Relaxed surfaces of W7MoSe16 (P-6m2)

Miller indices refer to the conventional cell with roughly a = 6.6 Å, c = 14.7 Å. A slab's termination, or an adsorbate's site, needn't be the most stable one. Unless it was free, the lattice is the bulk crystal's, which may come from another functional.

A (0001) slab (1 Mo, 16 Se and 7 W atoms), relaxed in r2SCAN+rVV10 with the first 8 atoms held:
24
Lattice="6.6017 0 0 -3.3009 5.7173 0 0 0 24.6408" pbc="T T F"
Se 1.65 0.953 10.7
Se 4.951 0.953 10.7
Se 0 3.812 10.7
Se 3.301 3.811 10.7
Se 0 0 13.946
Se 3.301 0.001 13.942
Se 1.651 2.858 13.942
Se 4.951 2.858 13.942
Se 1.65 0.953 7.371
Se 4.951 0.953 7.371
Se 0 3.812 7.371
Se 3.301 3.811 7.371
W 0 0 9.035
W 3.301 0 9.035
W -1.65 2.859 9.035
W 1.65 2.859 9.035
W 1.657 0.956 15.607
W 4.945 0.956 15.607
Mo 0 3.812 15.607
W 3.301 3.804 15.607
Se 0 0 17.266
Se 3.301 0.001 17.27
Se 1.651 2.858 17.27
Se 4.951 2.858 17.27
